Relaxed surfaces of TaC (P63/mmc)

Miller indices refer to the conventional cell with roughly a = 3.1 Å, c = 31.1 Å. A slab's termination, or an adsorbate's site, needn't be the most stable one. Unless it was free, the lattice is the bulk crystal's, which may come from another functional.

A (10-18) slab (60 C and 60 Ta atoms), relaxed in r2SCAN:
120
Lattice="3.1447 0 0 0 37.9738 0 0 0 28.2877" pbc="T T F"
C 0 15.689 7.632
Ta 0 13.789 8.406
Ta 1.572 16.349 8.818
C 0 11.687 9.002
C 0 1.952 9.082
C 1.572 30.165 9.546
C 1.572 36.433 9.536
C 1.572 23.835 9.633
C 1.572 26.993 9.591
C 1.572 33.316 9.612
C 1.572 14.357 9.704
C 1.572 20.638 9.655
Ta 0 0.052 9.806
Ta 0 25.412 9.802
Ta 0 28.582 9.775
Ta 0 31.723 9.756
Ta 0 34.93 9.756
Ta 0 9.671 9.912
Ta 0 19.168 9.877
Ta 0 22.261 9.85
Ta 1.572 2.651 10.261
C 0 7.535 10.433
Ta 1.572 12.19 10.405
C 0 16.985 10.389
C 1.572 0.686 11.198
Ta 0 5.581 11.227
C 1.572 10.155 11.202
Ta 0 14.942 11.165
C 0 3.317 11.83
C 0 34.881 11.821
Ta 1.572 8.07 11.904
Ta 1.572 17.531 11.948
Ta 1.572 23.88 11.936
C 0 25.449 11.906
Ta 1.572 27.02 11.896
C 0 28.591 11.875
Ta 1.572 30.168 11.856
C 0 31.76 11.851
Ta 1.572 33.32 11.912
Ta 1.572 36.509 11.947
C 0 12.802 11.962
C 0 19.162 12.001
Ta 1.572 20.716 11.96
C 0 22.295 11.952
Ta 0 1.228 12.614
C 1.572 5.953 12.619
Ta 0 10.668 12.681
C 1.572 15.417 12.666
Ta 1.572 3.848 13.297
Ta 1.572 13.366 13.424
C 0 37.108 13.41
C 0 8.604 13.466
C 1.572 1.746 14.112
Ta 0 6.487 14.144
Ta 0 25.474 14.144
C 1.572 27.044 14.122
Ta 0 28.624 14.103
C 1.572 30.202 14.102
Ta 0 31.764 14.109
C 1.572 33.328 14.081
Ta 0 34.949 14.08
C 1.572 11.227 14.176
Ta 0 15.998 14.208
C 1.572 17.619 14.207
Ta 0 19.183 14.179
C 1.572 20.745 14.186
Ta 0 22.324 14.185
C 1.572 23.903 14.166
C 0 4.37 14.822
C 0 13.839 14.878
Ta 1.572 37.581 14.863
Ta 1.572 9.125 14.99
Ta 0 2.305 15.607
C 1.572 35.53 15.622
C 1.572 7.02 15.668
Ta 0 11.746 15.674
C 0 0.172 16.326
Ta 1.572 14.439 16.34
C 0 28.652 16.336
Ta 1.572 30.231 16.328
C 0 31.785 16.286
Ta 1.572 33.416 16.34
Ta 1.572 4.903 16.384
Ta 1.572 17.627 16.376
C 0 19.187 16.436
Ta 1.572 20.78 16.431
C 0 22.356 16.413
Ta 1.572 23.927 16.392
C 0 25.499 16.381
Ta 1.572 27.067 16.352
C 0 9.656 16.457
C 0 16.067 16.467
C 1.572 2.818 17.086
Ta 0 7.393 17.06
C 1.572 12.288 17.09
Ta 0 36.005 17.122
Ta 1.572 0.783 17.883
C 0 5.439 17.855
C 0 33.962 17.898
Ta 1.572 10.323 18.027
Ta 0 3.303 18.376
Ta 0 28.686 18.437
Ta 0 31.779 18.411
Ta 0 12.921 18.482
Ta 0 16.017 18.532
Ta 0 19.224 18.532
Ta 0 22.365 18.512
Ta 0 25.535 18.486
C 1.572 30.309 18.633
C 1.572 36.59 18.584
C 1.572 17.632 18.675
C 1.572 20.782 18.741
C 1.572 23.954 18.697
C 1.572 27.113 18.655
C 1.572 14.515 18.751
C 0 11.022 19.205
C 0 1.286 19.285
Ta 1.572 34.598 19.47
Ta 0 37.158 19.881
C 0 35.258 20.656

A (10-18) slab (60 C and 60 Ta atoms), relaxed in r2SCAN:
120
Lattice="3.1447 0 0 0 37.9738 0 0 0 25.3258" pbc="T T F"
C 0 11.552 7.504
C 0 1.939 7.639
Ta 1.572 6.827 7.669
Ta 1.572 16.415 7.67
C 1.572 20.693 8.136
C 1.572 23.874 8.133
C 1.572 27.027 8.115
C 1.572 30.185 8.099
Ta 0 9.689 8.22
C 1.572 14.476 8.212
C 1.572 33.333 8.183
C 1.572 36.442 8.153
C 1.572 4.911 8.265
Ta 0 19.229 8.344
Ta 0 22.305 8.347
Ta 0 25.444 8.32
Ta 0 28.606 8.31
Ta 0 31.743 8.32
Ta 0 0.061 8.417
Ta 0 34.945 8.352
Ta 1.572 12.299 8.633
Ta 1.572 2.722 8.721
C 0 7.446 8.901
C 0 16.985 8.904
C 1.572 10.149 9.604
Ta 0 5.322 9.748
Ta 0 14.857 9.694
C 1.572 0.683 9.801
C 0 12.78 10.323
C 0 3.273 10.445
Ta 1.572 7.985 10.402
Ta 1.572 17.55 10.433
Ta 1.572 23.907 10.445
C 0 25.464 10.428
Ta 1.572 27.023 10.423
C 0 28.602 10.41
Ta 1.572 30.182 10.415
C 0 31.759 10.414
C 0 34.879 10.423
C 0 19.189 10.469
Ta 1.572 20.752 10.457
C 0 22.321 10.451
Ta 1.572 33.313 10.471
Ta 1.572 36.496 10.549
Ta 0 10.709 11.069
Ta 0 1.251 11.206
C 1.572 5.928 11.202
C 1.572 15.41 11.161
C 0 8.59 11.877
Ta 1.572 13.308 11.881
Ta 1.572 3.84 11.977
C 0 37.119 12.011
C 1.572 11.227 12.59
Ta 0 28.619 12.645
C 1.572 30.185 12.648
C 1.572 1.746 12.735
Ta 0 6.487 12.663
Ta 0 15.987 12.662
C 1.572 17.627 12.666
Ta 0 19.201 12.673
C 1.572 20.762 12.678
Ta 0 22.328 12.681
C 1.572 23.902 12.675
Ta 0 25.474 12.663
C 1.572 27.045 12.651
Ta 0 31.746 12.652
C 1.572 33.32 12.66
Ta 0 34.96 12.664
Ta 1.572 9.134 13.349
C 0 13.829 13.315
C 0 4.383 13.449
Ta 1.572 37.64 13.445
C 1.572 7.045 14.124
Ta 0 11.722 14.12
C 1.572 35.537 14.165
Ta 0 2.265 14.256
Ta 1.572 14.452 14.777
Ta 1.572 4.989 14.924
C 0 9.7 14.88
C 0 16.068 14.903
Ta 1.572 17.634 14.854
C 0 19.188 14.912
Ta 1.572 20.765 14.911
C 0 22.345 14.916
Ta 1.572 23.924 14.903
C 0 25.483 14.898
Ta 1.572 27.041 14.881
C 0 28.627 14.875
Ta 1.572 30.195 14.869
C 0 31.759 14.857
Ta 1.572 33.397 14.892
C 0 0.194 15.003
C 1.572 12.291 15.525
Ta 0 7.652 15.578
Ta 0 36.09 15.632
C 1.572 2.824 15.722
C 0 5.528 16.425
C 0 33.962 16.421
Ta 1.572 10.251 16.605
Ta 1.572 0.675 16.693
Ta 0 12.913 16.909
Ta 0 16.002 16.974
Ta 0 19.204 17.006
Ta 0 22.341 17.016
Ta 0 25.503 17.006
Ta 0 28.642 16.979
Ta 0 31.718 16.981
Ta 0 3.284 17.106
C 1.572 8.062 17.061
C 1.572 17.615 17.143
C 1.572 36.471 17.114
C 1.572 14.505 17.172
C 1.572 20.763 17.227
C 1.572 23.921 17.211
C 1.572 27.073 17.193
C 1.572 30.255 17.19
Ta 1.572 6.146 17.657
C 0 11.034 17.686
Ta 1.572 34.532 17.655
C 0 1.421 17.822

A (1 1 -2 12) slab (96 C and 96 Ta atoms), relaxed in r2SCAN:
192
Lattice="5.4468 0 0 0 36.3777 0 0 0 25.6584" pbc="T T F"
C 3.87 10.467 7.544
C 0.214 16.557 7.545
C 1.577 28.656 7.544
C 5.232 34.746 7.545
C 2.103 4.372 7.612
C 3.344 22.561 7.612
Ta 3.686 5.506 8.34
Ta 4.555 8.693 8.301
Ta 5.427 11.598 8.286
Ta 0.884 14.771 8.281
Ta 1.766 17.683 8.271
Ta 1.761 23.695 8.34
Ta 0.891 26.881 8.301
Ta 0.02 29.787 8.286
Ta 4.563 32.96 8.281
Ta 3.681 35.872 8.271
Ta 2.813 2.606 8.356
Ta 2.634 20.795 8.356
C 1.85 0.642 8.645
C 1.793 12.797 8.641
C 3.597 18.831 8.645
C 3.654 30.986 8.641
C 0.021 6.729 8.704
C 5.425 24.918 8.704
C 4.593 3.641 8.829
C 0.88 9.726 8.8
C 2.658 15.804 8.798
C 0.853 21.829 8.829
C 4.567 27.915 8.8
C 2.789 33.993 8.798
Ta 0.967 4.801 9.298
Ta 2.701 10.868 9.254
Ta 4.482 16.975 9.268
Ta 4.48 22.99 9.298
Ta 2.746 29.057 9.254
Ta 0.964 35.164 9.268
Ta 1.712 7.839 9.511
Ta 3.485 13.884 9.467
Ta 3.735 26.028 9.511
Ta 1.962 32.073 9.467
Ta 0.065 1.767 9.559
Ta 5.381 19.956 9.559
C 2.74 5.895 10.133
C 3.63 8.927 10.135
C 4.503 11.95 10.087
C 5.427 14.986 10.107
C 0.854 17.981 10.101
C 2.707 24.084 10.133
C 1.817 27.116 10.135
C 0.944 30.139 10.087
C 0.02 33.174 10.107
C 4.593 36.17 10.101
C 1.862 2.906 10.215
C 3.585 21.095 10.215
Ta 2.78 0.937 10.867
Ta 3.666 3.979 10.914
Ta 4.551 6.966 10.894
Ta 5.444 10.055 10.881
Ta 0.912 13.007 10.852
Ta 1.784 16.144 10.869
Ta 2.667 19.126 10.867
Ta 1.781 22.168 10.914
Ta 0.895 25.155 10.894
Ta 0.003 28.244 10.881
Ta 4.535 31.196 10.852
Ta 3.663 34.332 10.869
C 1.811 11.126 11.448
C 2.706 14.176 11.433
C 3.607 17.157 11.431
C 3.636 29.315 11.448
C 2.741 32.365 11.433
C 1.84 35.346 11.431
C 4.592 2.081 11.546
C 0.038 5.082 11.508
C 0.928 8.106 11.471
C 0.854 20.27 11.546
C 5.409 23.271 11.508
C 4.519 26.295 11.471
Ta 3.63 12.213 12.046
Ta 1.817 30.402 12.046
Ta 0.051 0.113 12.133
Ta 1.872 6.174 12.109
Ta 2.723 9.271 12.119
Ta 4.507 15.276 12.087
Ta 5.396 18.302 12.133
Ta 3.575 24.363 12.109
Ta 2.724 27.46 12.119
Ta 0.94 33.465 12.087
Ta 0.929 3.188 12.169
Ta 4.517 21.377 12.169
C 3.633 7.312 12.822
C 4.537 10.309 12.837
C 5.413 13.354 12.788
C 0.86 16.352 12.805
C 1.814 25.501 12.822
C 0.909 28.497 12.837
C 0.034 31.543 12.788
C 4.587 34.541 12.805
C 1.863 1.268 12.854
C 2.757 4.266 12.87
C 3.583 19.457 12.854
C 2.689 22.455 12.87
Ta 0 8.349 13.539
Ta 0.852 11.447 13.549
Ta 1.794 14.433 13.49
Ta 2.673 17.507 13.525
Ta 0 26.538 13.539
Ta 4.595 29.635 13.549
Ta 3.653 32.622 13.49
Ta 2.774 35.696 13.525
Ta 3.663 2.344 13.572
Ta 4.54 5.408 13.613
Ta 1.784 20.533 13.572
Ta 0.907 23.596 13.613
C 3.578 15.539 14.112
C 1.869 33.728 14.112
C 4.563 0.463 14.228
C 0.018 3.444 14.225
C 0.912 6.494 14.21
C 1.796 9.514 14.188
C 2.686 12.539 14.151
C 0.884 18.652 14.228
C 5.429 21.633 14.225
C 4.534 24.683 14.21
C 3.651 27.703 14.188
C 2.761 30.727 14.151
Ta 4.504 13.641 14.744
Ta 0.942 31.83 14.744
Ta 0.94 1.477 14.79
Ta 1.812 4.613 14.806
Ta 2.727 7.565 14.778
Ta 3.619 10.655 14.765
Ta 5.39 16.683 14.791
Ta 4.507 19.666 14.79
Ta 3.635 22.802 14.806
Ta 2.72 25.754 14.778
Ta 1.828 28.843 14.765
Ta 0.057 34.872 14.791
C 0.861 14.714 15.444
C 4.585 32.903 15.444
C 4.541 8.694 15.523
C 5.43 11.725 15.525
C 0.906 26.883 15.523
C 0.017 29.914 15.525
C 2.744 2.635 15.551
C 3.668 5.67 15.571
C 3.578 17.828 15.557
C 2.703 20.824 15.551
C 1.779 23.859 15.571
C 1.869 36.017 15.557
Ta 1.011 9.781 16.148
Ta 2.658 15.853 16.099
Ta 4.435 27.97 16.148
Ta 2.789 34.042 16.099
Ta 4.685 3.736 16.191
Ta 0.761 21.925 16.191
Ta 3.688 0.645 16.39
Ta 0.023 6.752 16.405
Ta 1.757 12.819 16.361
Ta 1.759 18.834 16.39
Ta 5.424 24.941 16.405
Ta 3.69 31.008 16.361
C 3.577 13.98 16.83
C 1.87 32.169 16.83
C 0.066 1.816 16.861
C 1.844 7.894 16.858
C 5.381 20.005 16.861
C 3.603 26.083 16.858
C 0.93 4.823 17.018
C 2.702 10.891 16.954
C 0.874 16.978 17.013
C 4.516 23.012 17.018
C 2.745 29.08 16.954
C 4.573 35.167 17.013
Ta 4.484 12.114 17.318
Ta 5.358 15.014 17.303
Ta 0.963 30.303 17.318
Ta 0.089 33.203 17.303
Ta 1.84 2.849 17.377
Ta 2.743 6.022 17.373
Ta 3.615 8.928 17.358
Ta 4.489 18.126 17.387
Ta 3.607 21.038 17.377
Ta 2.703 24.211 17.373
Ta 1.832 27.117 17.358
Ta 0.958 36.315 17.387
C 0.621 13.249 18.047
C 4.826 31.437 18.047
C 2.509 1.063 18.113
C 4.3 7.153 18.115
C 2.938 19.252 18.113
C 1.147 25.342 18.115
